Relaxed structures: In0.75Ga0.25As0.8125Sb0.1875/AlAs0.0625Sb0.9375 on InAs(001)

Each layer is strained to the substrate's lattice, and an alloy is one quasirandom cell.

A superlattice of the two layers (Al24As22Ga6In18Sb26), relaxed in r2SCAN:
96
Lattice="8.6069 0 0 0 8.6069 0 0 0 36.6232" pbc="T T T"
Ga 4.397 4.27 0.673
In 8.514 4.278 0.664
In 4.324 0.02 0.764
In 8.586 0.026 0.764
As 2.149 0.003 2.247
As 6.363 4.195 2.221
Sb 2.241 4.304 2.189
As 6.453 0.097 2.301
Ga 6.428 2.132 3.715
In 6.432 6.453 3.702
In 2.155 2.069 3.836
In 2.159 6.542 3.838
As 4.435 2.091 5.209
As 8.457 2.103 5.185
As 4.344 6.515 5.297
As 8.554 6.508 5.272
In 4.382 4.282 6.67
In 8.52 4.284 6.662
In 4.374 0.021 6.881
In 8.522 0.022 6.88
As 2.157 0.007 8.336
Sb 2.146 4.292 8.28
As 6.435 0.001 8.539
Sb 6.454 4.307 8.509
In 2.174 2.087 9.944
Ga 6.439 2.06 9.934
Ga 6.44 6.551 9.947
In 2.174 6.515 9.95
As 8.492 2.099 11.307
As 8.483 6.506 11.339
As 4.428 2.196 11.391
As 4.44 6.406 11.421
Ga 4.475 4.28 12.784
In 8.448 4.285 12.777
In 4.366 0.015 12.914
In 8.541 0.019 12.916
Sb 2.248 4.306 14.193
As 2.15 0.002 14.337
As 6.365 4.202 14.424
As 6.451 0.094 14.517
In 2.161 2.107 15.89
Ga 6.427 2.14 15.911
In 6.431 6.449 15.903
In 2.165 6.506 15.891
As 8.52 2.149 17.333
As 4.377 2.132 17.373
As 0.009 6.468 17.418
As 4.286 6.482 17.459
Al 8.598 4.291 18.644
Al 0.062 0.018 18.719
Al 4.307 4.291 18.66
Al 4.237 0.019 18.754
As 2.141 0.023 20.151
Sb 6.462 0.006 20.224
Sb 2.145 4.282 20.185
Sb 6.457 4.305 20.209
Al 2.147 2.041 21.649
Al 2.147 6.567 21.613
Al 6.458 2.155 21.76
Al 6.458 6.459 21.756
Sb 4.267 6.473 23.249
Sb 0.028 2.138 23.268
Sb 4.275 2.137 23.263
Sb 0.035 6.472 23.254
Al 0.022 4.308 24.814
Al 4.283 4.308 24.812
Al 0.005 8.606 24.834
Al 4.3 8.606 24.833
Sb 2.152 0.001 26.389
Sb 6.457 0 26.384
Sb 2.151 4.305 26.392
Sb 6.458 4.306 26.387
Al 2.151 2.151 27.942
Al 2.151 6.458 27.939
Al 6.461 2.135 27.966
Al 6.461 6.474 27.964
Sb 0.023 2.124 29.528
Sb 4.286 2.13 29.511
Sb 0.022 6.484 29.52
Sb 4.287 6.477 29.504
Al 0.012 4.308 31.033
Al 4.301 4.308 31.023
Al 0.119 8.602 31.147
Al 4.193 8.602 31.11
Sb 2.161 4.314 32.587
Sb 6.456 4.308 32.568
As 2.18 8.594 32.611
Sb 6.437 8.601 32.556
Al 2.183 2.061 34.038
Al 6.439 2.142 34.102
Al 2.185 6.543 34.087
Al 6.439 6.464 34.12
Sb 0.019 2.113 35.557
Sb 0 6.492 35.607
Sb 4.302 2.201 35.655
Sb 4.322 6.395 35.707
